Relaxed structures: P-62m CaAgAs(10-10) on P63/mmc MoTe2(0001)

3 cells of CaAgAs(10-10) on 8 of MoTe2(0001), with [1-210] along [11-20]; the film is strained by −1.2% and −4.0% in the plane and +2.2% along its normal. The learned potential PET-MAD placed the film on the substrate, for up to three pairs of terminations. DFT then relaxed up to 6 Å on each side of the interface, with the rest of the substrate held and the rest of the film rigid, and the same atoms of each slab alone.

The interface (36 Ag, 36 As, 36 Ca, 32 Mo and 64 Te atoms), relaxed in r2SCAN+rVV10:
204
Lattice="7.0916 0 0 0 12.2831 0 0 0 64.8" pbc="T T F"
Te 1.768 1.024 6.871
Te 5.314 1.024 6.871
Te 3.541 4.094 6.871
Te 7.087 4.094 6.871
Te 1.768 7.165 6.871
Te 5.314 7.165 6.871
Te 3.541 10.236 6.871
Te 7.087 10.236 6.871
Mo 3.539 2.048 8.66
Mo 7.085 2.048 8.66
Mo 1.766 5.119 8.66
Mo 5.312 5.119 8.66
Mo 3.539 8.19 8.66
Mo 7.085 8.19 8.66
Mo 1.766 11.26 8.66
Mo 5.312 11.26 8.66
Te 1.767 1.024 10.454
Te 5.313 1.024 10.454
Te 3.54 4.094 10.454
Te 7.086 4.094 10.454
Te 1.767 7.165 10.454
Te 5.313 7.165 10.454
Te 3.54 10.236 10.454
Te 7.086 10.236 10.454
Te 0 2.047 13.932
Te 3.546 2.047 13.932
Te 1.773 5.118 13.932
Te 5.319 5.118 13.932
Te 0 8.189 13.932
Te 3.546 8.189 13.932
Te 1.773 11.259 13.932
Te 5.319 11.259 13.932
Mo 1.773 1.024 15.727
Mo 5.319 1.024 15.727
Mo 0 4.094 15.727
Mo 3.546 4.094 15.727
Mo 1.773 7.165 15.727
Mo 5.319 7.165 15.727
Mo 0 10.236 15.727
Mo 3.546 10.236 15.727
Te 0 2.047 17.523
Te 3.546 2.047 17.523
Te 1.773 5.118 17.523
Te 5.319 5.118 17.523
Te 0 8.189 17.523
Te 3.546 8.189 17.523
Te 1.773 11.259 17.523
Te 5.319 11.259 17.523
Te 1.773 1.024 21.052
Te 5.319 1.024 21.052
Te 0 4.094 21.052
Te 3.546 4.094 21.052
Te 1.773 7.165 21.052
Te 5.319 7.165 21.052
Te 0 10.236 21.052
Te 3.546 10.236 21.052
Mo 0 2.047 22.847
Mo 3.546 2.047 22.847
Mo 1.773 5.118 22.847
Mo 5.319 5.118 22.847
Mo 0 8.189 22.847
Mo 3.546 8.189 22.847
Mo 1.773 11.259 22.847
Mo 5.319 11.259 22.847
Te 1.773 1.024 24.642
Te 5.319 1.024 24.642
Te 0 4.094 24.642
Te 3.546 4.094 24.642
Te 1.773 7.165 24.642
Te 5.319 7.165 24.642
Te 0 10.236 24.642
Te 3.546 10.236 24.642
Te 1.815 5.101 28.124
Te 5.359 5.066 28.101
Te 0.031 8.198 28.088
Te 3.578 8.199 28.076
Te 1.816 11.269 28.139
Te 5.348 11.28 28.122
Te 0.042 2.027 28.162
Te 3.57 2.029 28.164
Mo 5.338 7.133 29.841
Mo 0.04 4.089 29.927
Mo 3.592 4.088 29.933
Mo 1.818 7.181 29.88
Mo 0.02 10.244 29.901
Mo 3.6 10.217 29.912
Mo 1.805 1.004 29.977
Mo 5.352 1.017 29.951
Te 7.08 8.168 31.627
Te 3.587 2.054 31.748
Te 5.363 5.13 31.729
Te 1.818 5.153 31.675
Te 3.614 8.15 31.677
Te 1.807 11.202 31.702
Te 0.022 2.046 31.771
Te 5.375 11.252 31.755
Ag 6.705 0.075 34.236
Ag 6.639 4.234 34.268
Ag 6.678 8.302 34.356
As 2.139 0.111 34.825
As 2.106 4.201 34.8
As 2.125 8.323 34.835
Ca 4.087 2.16 35.028
Ca 4.09 6.271 34.984
Ca 4.121 10.344 34.992
Ca 0.669 2.158 36.331
Ca 0.697 6.244 36.363
Ca 0.702 10.363 36.377
As 5.597 0.112 36.736
As 5.596 8.299 36.745
As 5.579 4.212 36.755
Ag 2.988 0.128 37.337
Ag 2.974 4.193 37.324
Ag 2.975 8.304 37.342
Ag 0.264 0.12 38.907
Ca 4.992 2.159 38.878
Ag 0.262 4.204 38.905
Ca 4.991 6.25 38.875
Ag 0.271 8.301 38.904
Ca 4.996 10.351 38.872
As 2.058 2.163 38.957
As 2.066 6.247 38.961
As 2.069 10.358 38.968
Ag 2.954 0.121 40.508
Ag 2.954 4.215 40.508
Ag 2.954 8.309 40.508
As 5.609 0.107 41.013
As 5.609 4.201 41.013
As 5.609 8.296 41.013
Ca 0.607 2.16 41.51
Ca 0.607 6.254 41.51
Ca 0.607 10.349 41.51
Ca 4.152 2.161 42.641
Ca 4.152 6.256 42.641
Ca 4.152 10.35 42.641
As 2.064 0.106 43.139
As 2.064 4.2 43.139
As 2.064 8.294 43.139
Ag 6.504 0.118 43.641
Ag 6.504 4.212 43.641
Ag 6.504 8.307 43.641
Ag 3.843 0.09 45.251
Ca 1.464 2.145 45.254
As 5.613 2.156 45.252
Ag 3.843 4.184 45.251
Ca 1.464 6.239 45.254
As 5.613 6.25 45.252
Ag 3.843 8.279 45.251
Ca 1.464 10.334 45.254
As 5.613 10.345 45.252
Ag 6.5 0.121 46.863
Ag 6.5 4.215 46.863
Ag 6.5 8.309 46.863
As 2.063 0.107 47.368
As 2.063 4.201 47.368
As 2.063 8.296 47.368
Ca 4.153 2.16 47.865
Ca 4.153 6.254 47.865
Ca 4.153 10.349 47.865
Ca 0.607 2.161 48.996
Ca 0.607 6.256 48.996
Ca 0.607 10.35 48.996
As 5.61 0.106 49.494
As 5.61 4.2 49.494
As 5.61 8.294 49.494
Ag 2.958 0.118 49.996
Ag 2.958 4.212 49.996
Ag 2.958 8.307 49.996
Ag 0.297 0.09 51.606
Ca 5.01 2.145 51.609
As 2.067 2.156 51.607
Ag 0.297 4.184 51.606
Ca 5.01 6.239 51.609
As 2.067 6.25 51.607
Ag 0.297 8.279 51.606
As 2.067 10.345 51.607
Ca 5.01 10.334 51.609
Ag 2.954 0.121 53.218
Ag 2.954 4.215 53.218
Ag 2.954 8.309 53.218
As 5.614 0.101 53.696
As 5.614 4.195 53.696
As 5.614 8.29 53.696
Ca 0.59 2.153 54.202
Ca 0.59 6.247 54.202
Ca 0.59 10.341 54.202
Ca 4.192 2.153 55.303
Ca 4.192 6.247 55.303
Ca 4.192 10.342 55.303
As 2.041 0.105 55.874
As 2.041 4.199 55.874
As 2.041 8.293 55.874
Ag 6.493 0.104 56.356
Ag 6.493 4.199 56.356
Ag 6.493 8.293 56.356
Ag 3.984 0.105 57.695
Ag 3.984 4.199 57.695
Ag 3.984 8.294 57.695
Ca 1.403 2.154 57.86
Ca 1.403 6.248 57.86
Ca 1.403 10.343 57.86
As 5.609 2.153 57.989
As 5.609 6.247 57.989
As 5.609 10.342 57.989

The strained slab of P-62m CaAgAs(10-10) alone (36 Ag, 36 As and 36 Ca atoms), relaxed in r2SCAN+rVV10:
108
Lattice="7.0916 0 0 0 12.2831 0 0 0 38.4" pbc="T T F"
Ag 6.766 0.106 7.41
Ag 6.766 4.2 7.411
Ag 6.766 8.295 7.411
As 2.188 0.106 7.674
As 2.188 4.2 7.674
As 2.188 8.295 7.674
Ca 4.129 2.153 8.001
Ca 4.129 6.247 8.001
Ca 4.129 10.342 8.001
Ca 0.742 2.153 9.316
Ca 0.742 6.248 9.316
Ca 0.742 10.342 9.316
As 5.6 0.106 9.755
As 5.6 4.2 9.755
As 5.6 8.294 9.755
Ag 2.987 0.108 10.254
Ag 2.987 4.202 10.254
Ag 2.987 8.297 10.254
Ag 0.286 0.107 11.904
As 2.074 2.155 11.912
Ca 5 2.152 11.861
Ag 0.286 4.202 11.904
As 2.074 6.25 11.912
Ca 5 6.247 11.861
Ag 0.286 8.296 11.904
As 2.074 10.344 11.912
Ca 5 10.341 11.861
Ag 2.956 0.114 13.478
Ag 2.956 4.208 13.478
Ag 2.956 8.303 13.478
As 5.611 0.101 13.983
As 5.611 4.195 13.983
As 5.611 8.289 13.983
Ca 0.609 2.154 14.48
Ca 0.609 6.248 14.48
Ca 0.609 10.342 14.48
Ca 4.154 2.155 15.611
Ca 4.154 6.249 15.611
Ca 4.154 10.344 15.611
As 2.066 0.099 16.108
As 2.066 4.194 16.108
As 2.066 8.288 16.108
Ag 6.505 0.112 16.611
Ag 6.505 4.206 16.611
Ag 6.505 8.3 16.611
Ag 3.845 0.084 18.221
Ca 1.465 2.139 18.224
As 5.615 2.15 18.222
Ag 3.845 4.178 18.221
Ca 1.465 6.233 18.224
As 5.615 6.244 18.222
Ag 3.845 8.272 18.221
Ca 1.465 10.327 18.224
As 5.615 10.338 18.222
Ag 6.501 0.114 19.833
Ag 6.501 4.208 19.833
Ag 6.501 8.303 19.833
As 2.065 0.101 20.338
As 2.065 4.195 20.338
As 2.065 8.289 20.338
Ca 4.155 2.154 20.835
Ca 4.155 6.248 20.835
Ca 4.155 10.342 20.835
Ca 0.608 2.155 21.966
Ca 0.608 6.249 21.966
Ca 0.608 10.344 21.966
As 5.612 0.099 22.463
As 5.612 4.194 22.463
As 5.612 8.288 22.463
Ag 2.959 0.112 22.966
Ag 2.959 4.206 22.966
Ag 2.959 8.3 22.966
Ag 0.299 0.084 24.576
As 2.069 2.15 24.577
Ca 5.011 2.139 24.579
Ag 0.299 4.178 24.576
As 2.069 6.244 24.577
Ca 5.011 6.233 24.579
Ag 0.299 8.272 24.576
As 2.069 10.338 24.577
Ca 5.011 10.327 24.579
Ag 2.956 0.114 26.188
Ag 2.956 4.208 26.188
Ag 2.956 8.303 26.188
As 5.615 0.095 26.666
As 5.615 4.189 26.666
As 5.615 8.283 26.666
Ca 0.591 2.146 27.172
Ca 0.591 6.241 27.172
Ca 0.591 10.335 27.172
Ca 4.194 2.147 28.273
Ca 4.194 6.241 28.273
Ca 4.194 10.335 28.273
As 2.043 0.098 28.844
As 2.043 4.192 28.844
As 2.043 8.287 28.844
Ag 6.495 0.098 29.326
Ag 6.495 4.192 29.326
Ag 6.495 8.287 29.326
Ag 3.986 0.099 30.665
Ag 3.986 4.193 30.665
Ag 3.986 8.287 30.665
Ca 1.405 2.148 30.83
Ca 1.405 6.242 30.83
Ca 1.405 10.336 30.83
As 5.61 2.147 30.958
As 5.61 6.241 30.958
As 5.61 10.335 30.958

The interface (36 Ag, 36 As, 36 Ca, 32 Mo and 64 Te atoms), relaxed in r2SCAN+rVV10:
204
Lattice="7.0916 0 0 0 12.2831 0 0 0 64.8" pbc="T T F"
Te 1.768 1.024 6.783
Te 5.314 1.024 6.783
Te 3.541 4.094 6.783
Te 7.087 4.094 6.783
Te 1.768 7.165 6.783
Te 5.314 7.165 6.783
Te 3.541 10.236 6.783
Te 7.087 10.236 6.783
Mo 3.539 2.048 8.572
Mo 7.085 2.048 8.572
Mo 1.766 5.119 8.572
Mo 5.312 5.119 8.572
Mo 3.539 8.19 8.572
Mo 7.085 8.19 8.572
Mo 1.766 11.26 8.572
Mo 5.312 11.26 8.572
Te 1.767 1.024 10.366
Te 5.313 1.024 10.366
Te 3.54 4.094 10.366
Te 7.086 4.094 10.366
Te 1.767 7.165 10.366
Te 5.313 7.165 10.366
Te 3.54 10.236 10.366
Te 7.086 10.236 10.366
Te 0 2.047 13.844
Te 3.546 2.047 13.844
Te 1.773 5.118 13.844
Te 5.319 5.118 13.844
Te 0 8.189 13.844
Te 3.546 8.189 13.844
Te 1.773 11.259 13.844
Te 5.319 11.259 13.844
Mo 1.773 1.024 15.639
Mo 5.319 1.024 15.639
Mo 0 4.094 15.639
Mo 3.546 4.094 15.639
Mo 1.773 7.165 15.639
Mo 5.319 7.165 15.639
Mo 0 10.236 15.639
Mo 3.546 10.236 15.639
Te 0 2.047 17.434
Te 3.546 2.047 17.434
Te 1.773 5.118 17.434
Te 5.319 5.118 17.434
Te 0 8.189 17.434
Te 3.546 8.189 17.434
Te 1.773 11.259 17.434
Te 5.319 11.259 17.434
Te 1.773 1.024 20.964
Te 5.319 1.024 20.964
Te 0 4.094 20.964
Te 3.546 4.094 20.964
Te 1.773 7.165 20.964
Te 5.319 7.165 20.964
Te 0 10.236 20.964
Te 3.546 10.236 20.964
Mo 0 2.047 22.759
Mo 3.546 2.047 22.759
Mo 1.773 5.118 22.759
Mo 5.319 5.118 22.759
Mo 0 8.189 22.759
Mo 3.546 8.189 22.759
Mo 1.773 11.259 22.759
Mo 5.319 11.259 22.759
Te 1.773 1.024 24.554
Te 5.319 1.024 24.554
Te 0 4.094 24.554
Te 3.546 4.094 24.554
Te 1.773 7.165 24.554
Te 5.319 7.165 24.554
Te 0 10.236 24.554
Te 3.546 10.236 24.554
Te 0.023 2.092 28.03
Te 3.543 2.083 28.036
Te 0.007 8.141 28.035
Te 3.544 8.155 28.044
Te 1.76 11.285 27.983
Te 5.314 11.267 27.965
Te 1.776 5.12 28.098
Te 5.318 5.103 28.099
Mo 1.776 1.034 29.824
Mo 5.34 1.03 29.769
Mo 7.078 10.22 29.758
Mo 3.536 10.25 29.764
Mo 0.013 4.093 29.893
Mo 3.534 4.086 29.895
Mo 1.776 7.171 29.882
Mo 5.328 7.169 29.856
Te 1.751 11.242 31.526
Te 5.321 11.261 31.53
Te 3.587 1.991 31.631
Te 7.074 2.001 31.648
Te 3.563 8.26 31.624
Te 1.771 5.132 31.69
Te 5.32 5.117 31.698
Te 7.087 8.241 31.651
Ca 5.177 3.168 34.532
Ca 5.191 7.231 34.492
As 2.322 3.178 34.681
As 2.357 7.21 34.731
As 2.35 11.348 34.702
Ca 5.193 11.343 34.671
Ag 0.665 1.116 34.759
Ag 0.65 5.211 34.84
Ag 0.689 9.269 34.782
Ag 3.156 1.139 36.241
Ag 3.171 9.271 36.243
Ag 3.163 5.183 36.254
As 5.805 1.125 36.624
As 5.786 5.201 36.627
As 5.812 9.275 36.619
Ca 0.817 3.159 37.228
Ca 0.817 7.241 37.242
Ca 0.826 11.343 37.222
Ca 4.345 3.155 38.31
Ca 4.34 7.241 38.296
Ca 4.338 11.342 38.301
As 2.269 1.105 38.861
As 2.27 5.194 38.869
As 2.271 9.293 38.863
Ag 6.694 1.117 39.319
Ag 6.694 5.211 39.319
Ag 6.694 9.306 39.319
Ag 4.033 1.089 40.929
Ca 1.654 3.144 40.932
As 5.803 3.155 40.93
Ag 4.033 5.184 40.929
Ca 1.654 7.239 40.932
As 5.803 7.25 40.93
Ag 4.033 9.278 40.929
Ca 1.654 11.333 40.932
As 5.803 11.344 40.93
Ag 6.69 1.12 42.541
Ag 6.69 5.214 42.541
Ag 6.69 9.308 42.541
As 2.253 1.106 43.046
As 2.253 5.201 43.046
As 2.253 9.295 43.046
Ca 4.343 3.159 43.543
Ca 4.343 7.254 43.543
Ca 4.343 11.348 43.543
Ca 0.797 3.161 44.674
Ca 0.797 7.255 44.674
Ca 0.797 11.349 44.674
As 5.8 1.105 45.172
As 5.8 5.199 45.172
As 5.8 9.293 45.172
Ag 3.148 1.117 45.674
Ag 3.148 5.211 45.674
Ag 3.148 9.306 45.674
Ag 0.487 1.089 47.285
Ca 5.2 3.144 47.287
As 2.257 3.155 47.285
Ag 0.487 5.184 47.285
As 2.257 7.25 47.285
Ca 5.2 7.239 47.287
Ag 0.487 9.278 47.285
As 2.257 11.344 47.285
Ca 5.2 11.333 47.287
Ag 3.144 1.12 48.896
Ag 3.144 5.214 48.896
Ag 3.144 9.308 48.896
As 5.799 1.106 49.401
As 5.799 5.201 49.401
As 5.799 9.295 49.401
Ca 0.797 3.159 49.898
Ca 0.797 7.254 49.898
Ca 0.797 11.348 49.898
Ca 4.343 3.161 51.029
Ca 4.343 7.255 51.029
Ca 4.343 11.349 51.029
As 2.255 1.105 51.527
As 2.255 5.199 51.527
As 2.255 9.293 51.527
Ag 6.694 1.117 52.029
Ag 6.694 5.211 52.029
Ag 6.694 9.306 52.029
Ag 4.029 1.114 53.607
Ca 1.645 3.158 53.634
As 5.816 3.16 53.568
Ag 4.029 5.209 53.607
Ca 1.645 7.252 53.634
As 5.816 7.255 53.568
Ag 4.029 9.303 53.607
Ca 1.645 11.347 53.634
As 5.816 11.349 53.568
Ag 6.701 1.115 55.216
Ag 6.701 5.209 55.216
Ag 6.701 9.304 55.216
As 2.235 1.107 55.73
As 2.235 5.202 55.73
As 2.235 9.296 55.73
Ca 4.475 3.157 56.163
Ca 4.475 7.251 56.163
Ca 4.475 11.345 56.163
Ca 0.775 3.158 57.47
Ca 0.775 7.252 57.47
Ca 0.775 11.347 57.47
As 5.934 1.108 57.816
As 5.934 5.203 57.816
As 5.934 9.297 57.816
Ag 3.423 1.109 58.067
Ag 3.423 5.203 58.067
Ag 3.423 9.297 58.067

The strained slab of P-62m CaAgAs(10-10) alone (36 Ag, 36 As and 36 Ca atoms), relaxed in r2SCAN+rVV10:
108
Lattice="7.0916 0 0 0 12.2831 0 0 0 38.4" pbc="T T F"
As 2.319 3.157 7.446
As 2.319 7.252 7.447
As 2.319 11.346 7.447
Ca 5.181 3.157 7.553
Ca 5.181 7.251 7.553
Ca 5.181 11.345 7.553
Ag 0.686 1.11 7.749
Ag 0.686 5.205 7.749
Ag 0.686 9.299 7.75
Ag 3.162 1.11 9.083
Ag 3.161 5.204 9.083
Ag 3.161 9.298 9.084
As 5.788 1.109 9.54
As 5.788 5.204 9.54
As 5.788 9.298 9.541
Ca 0.858 3.158 10.096
Ca 0.858 7.252 10.096
Ca 0.858 11.347 10.097
Ca 4.342 3.156 11.216
Ca 4.342 7.25 11.216
Ca 4.342 11.345 11.216
As 2.277 1.107 11.748
As 2.277 5.202 11.748
As 2.277 9.296 11.748
Ag 6.71 1.122 12.212
Ag 6.71 5.216 12.212
Ag 6.71 9.311 12.212
Ag 4.049 1.094 13.823
Ca 1.67 3.149 13.825
As 5.819 3.16 13.823
Ag 4.049 5.188 13.823
Ca 1.67 7.243 13.825
As 5.819 7.254 13.823
Ag 4.049 9.283 13.823
Ca 1.67 11.338 13.825
As 5.819 11.349 13.823
Ag 6.706 1.124 15.434
Ag 6.706 5.219 15.434
Ag 6.706 9.313 15.434
As 2.269 1.111 15.939
As 2.269 5.205 15.939
As 2.269 9.3 15.939
Ca 4.359 3.164 16.436
Ca 4.359 7.258 16.436
Ca 4.359 11.353 16.436
Ca 0.813 3.165 17.567
Ca 0.813 7.26 17.567
Ca 0.813 11.354 17.567
As 5.816 1.11 18.065
As 5.816 5.204 18.065
As 5.816 9.298 18.065
Ag 3.164 1.122 18.567
Ag 3.164 5.216 18.567
Ag 3.164 9.311 18.567
Ag 0.503 1.094 20.178
Ca 5.216 3.149 20.18
As 2.273 3.16 20.178
Ag 0.503 5.188 20.178
Ca 5.216 7.243 20.18
As 2.273 7.254 20.178
Ag 0.503 9.283 20.178
As 2.273 11.349 20.178
Ca 5.216 11.338 20.18
Ag 3.16 1.124 21.789
Ag 3.16 5.219 21.789
Ag 3.16 9.313 21.789
As 5.815 1.111 22.294
As 5.815 5.205 22.294
As 5.815 9.3 22.294
Ca 0.814 3.164 22.791
Ca 0.814 7.258 22.791
Ca 0.814 11.353 22.791
Ca 4.359 3.165 23.922
Ca 4.359 7.26 23.922
Ca 4.359 11.354 23.922
As 2.271 1.11 24.42
As 2.271 5.204 24.42
As 2.271 9.298 24.42
Ag 6.71 1.122 24.922
Ag 6.71 5.216 24.922
Ag 6.71 9.311 24.922
Ag 4.045 1.119 26.5
Ca 1.661 3.163 26.527
As 5.832 3.165 26.461
Ag 4.045 5.213 26.5
Ca 1.661 7.257 26.527
As 5.832 7.259 26.461
Ag 4.045 9.308 26.5
Ca 1.661 11.352 26.527
As 5.832 11.354 26.461
Ag 6.717 1.12 28.109
Ag 6.717 5.214 28.109
Ag 6.717 9.309 28.109
As 2.251 1.112 28.623
As 2.251 5.207 28.623
As 2.251 9.301 28.623
Ca 4.491 3.162 29.056
Ca 4.491 7.256 29.056
Ca 4.491 11.35 29.056
Ca 0.791 3.163 30.363
Ca 0.791 7.257 30.363
Ca 0.791 11.351 30.363
As 5.95 1.113 30.709
As 5.95 5.207 30.709
As 5.95 9.302 30.709
Ag 3.439 1.113 30.96
Ag 3.439 5.208 30.96
Ag 3.439 9.302 30.96

The interface (36 Ag, 36 As, 36 Ca, 32 Mo and 64 Te atoms), relaxed in r2SCAN+rVV10:
204
Lattice="7.0916 0 0 0 12.2831 0 0 0 67.2" pbc="T T F"
Te 1.768 1.024 7.696
Te 5.314 1.024 7.696
Te 3.541 4.094 7.696
Te 7.087 4.094 7.696
Te 1.768 7.165 7.696
Te 5.314 7.165 7.696
Te 3.541 10.236 7.696
Te 7.087 10.236 7.696
Mo 3.539 2.048 9.486
Mo 7.085 2.048 9.486
Mo 1.766 5.119 9.486
Mo 5.312 5.119 9.486
Mo 3.539 8.19 9.486
Mo 7.085 8.19 9.486
Mo 1.766 11.26 9.486
Mo 5.312 11.26 9.486
Te 1.767 1.024 11.279
Te 5.313 1.024 11.279
Te 3.54 4.094 11.279
Te 7.086 4.094 11.279
Te 1.767 7.165 11.279
Te 5.313 7.165 11.279
Te 3.54 10.236 11.279
Te 7.086 10.236 11.279
Te 0 2.047 14.757
Te 3.546 2.047 14.757
Te 1.773 5.118 14.757
Te 5.319 5.118 14.757
Te 0 8.189 14.757
Te 3.546 8.189 14.757
Te 1.773 11.259 14.757
Te 5.319 11.259 14.757
Mo 1.773 1.024 16.552
Mo 5.319 1.024 16.552
Mo 0 4.094 16.552
Mo 3.546 4.094 16.552
Mo 1.773 7.165 16.552
Mo 5.319 7.165 16.552
Mo 0 10.236 16.552
Mo 3.546 10.236 16.552
Te 0 2.047 18.348
Te 3.546 2.047 18.348
Te 1.773 5.118 18.348
Te 5.319 5.118 18.348
Te 0 8.189 18.348
Te 3.546 8.189 18.348
Te 1.773 11.259 18.348
Te 5.319 11.259 18.348
Te 1.773 1.024 21.877
Te 5.319 1.024 21.877
Te 0 4.094 21.877
Te 3.546 4.094 21.877
Te 1.773 7.165 21.877
Te 5.319 7.165 21.877
Te 0 10.236 21.877
Te 3.546 10.236 21.877
Mo 0 2.047 23.672
Mo 3.546 2.047 23.672
Mo 1.773 5.118 23.672
Mo 5.319 5.118 23.672
Mo 0 8.189 23.672
Mo 3.546 8.189 23.672
Mo 1.773 11.259 23.672
Mo 5.319 11.259 23.672
Te 1.773 1.024 25.468
Te 5.319 1.024 25.468
Te 0 4.094 25.468
Te 3.546 4.094 25.468
Te 1.773 7.165 25.468
Te 5.319 7.165 25.468
Te 0 10.236 25.468
Te 3.546 10.236 25.468
Te 0.048 2.052 28.922
Te 0.036 8.194 28.944
Te 5.36 11.245 28.947
Te 1.792 11.279 28.947
Te 3.588 2.056 28.956
Te 1.801 5.115 28.951
Te 5.354 5.127 28.96
Te 3.555 8.189 28.975
Mo 1.792 1.043 30.748
Mo 5.396 1.023 30.715
Mo 0.042 4.068 30.741
Mo 5.377 7.187 30.744
Mo 3.553 10.274 30.741
Mo 3.571 4.11 30.752
Mo 1.76 7.14 30.768
Mo 0.047 10.222 30.757
Te 3.625 2.034 32.507
Te 5.375 5.136 32.524
Te 3.556 8.203 32.476
Te 1.797 11.29 32.547
Te 5.356 11.256 32.521
Te 0.029 2.043 32.566
Te 1.786 5.094 32.556
Te 0.024 8.197 32.592
Ca 4.132 4.103 35.35
Ca 4.161 0.08 35.384
Ca 4.295 8.229 35.491
As 2.247 2.088 35.934
As 2.364 6.212 35.934
As 2.37 10.252 35.934
Ag 6.838 2.091 36.557
Ag 6.929 6.182 36.551
Ag 6.937 10.279 36.562
As 5.782 0.031 37.933
As 5.776 4.151 37.918
Ca 1.674 0.04 37.975
Ag 4.016 2.094 37.971
Ca 1.671 4.141 37.974
Ag 4.034 6.186 38.02
Ca 1.697 8.231 37.991
As 5.837 8.229 38.001
Ag 4.038 10.274 38.025
Ag 6.68 2.093 39.606
Ag 6.696 6.175 39.622
Ag 6.697 10.285 39.624
As 2.268 2.091 40.119
As 2.273 6.182 40.134
As 2.274 10.282 40.135
Ca 4.358 0.046 40.59
Ca 4.359 4.134 40.588
Ca 4.359 8.23 40.604
Ca 0.819 0.045 41.731
Ca 0.819 4.14 41.731
Ca 0.819 8.234 41.731
As 5.822 2.084 42.229
As 5.822 6.178 42.229
As 5.822 10.273 42.229
Ag 3.17 2.096 42.731
Ag 3.17 6.191 42.731
Ag 3.17 10.285 42.731
As 2.279 0.04 44.342
Ca 5.221 0.029 44.344
Ag 0.509 2.068 44.341
As 2.279 4.135 44.342
Ca 5.221 4.123 44.344
Ag 0.509 6.163 44.341
As 2.279 8.229 44.342
Ca 5.221 8.218 44.344
Ag 0.509 10.257 44.341
Ag 3.166 2.099 45.953
Ag 3.166 6.193 45.953
Ag 3.166 10.288 45.953
As 5.821 2.086 46.458
As 5.821 6.18 46.458
As 5.821 10.274 46.458
Ca 0.819 0.044 46.955
Ca 0.819 4.138 46.955
Ca 0.819 8.233 46.955
Ca 4.364 0.045 48.086
Ca 4.364 4.14 48.086
Ca 4.364 8.234 48.086
As 2.276 2.084 48.584
As 2.276 6.178 48.584
As 2.276 10.273 48.584
Ag 6.715 2.096 49.086
Ag 6.715 6.191 49.086
Ag 6.715 10.285 49.086
Ca 1.676 0.029 50.699
As 5.825 0.04 50.697
Ag 4.055 2.068 50.697
Ca 1.676 4.123 50.699
As 5.825 4.135 50.697
Ag 4.055 6.163 50.697
Ca 1.676 8.218 50.699
As 5.825 8.229 50.697
Ag 4.055 10.257 50.697
Ag 6.712 2.099 52.308
Ag 6.712 6.193 52.308
Ag 6.712 10.288 52.308
As 2.275 2.086 52.813
As 2.275 6.18 52.813
As 2.275 10.274 52.813
Ca 4.365 0.044 53.31
Ca 4.365 4.138 53.31
Ca 4.365 8.233 53.31
Ca 0.819 0.045 54.441
Ca 0.819 4.14 54.441
Ca 0.819 8.234 54.441
As 5.826 2.088 54.897
As 5.826 6.183 54.897
As 5.826 10.277 54.897
Ag 3.174 2.094 55.428
Ag 3.174 6.188 55.428
Ag 3.174 10.282 55.428
Ag 0.509 2.095 57.004
Ag 0.509 6.189 57.004
Ag 0.509 10.283 57.004
As 2.286 0.045 57.061
Ca 5.261 0.044 57.057
As 2.286 4.139 57.061
Ca 5.261 4.139 57.057
As 2.286 8.234 57.061
Ca 5.261 8.233 57.057
Ag 3.401 2.095 58.458
Ag 3.401 6.189 58.458
Ag 3.401 10.283 58.458
As 5.916 2.089 59.144
As 5.916 6.184 59.144
As 5.916 10.278 59.144
Ca 0.691 0.043 59.546
Ca 0.691 4.137 59.546
Ca 0.691 8.232 59.546
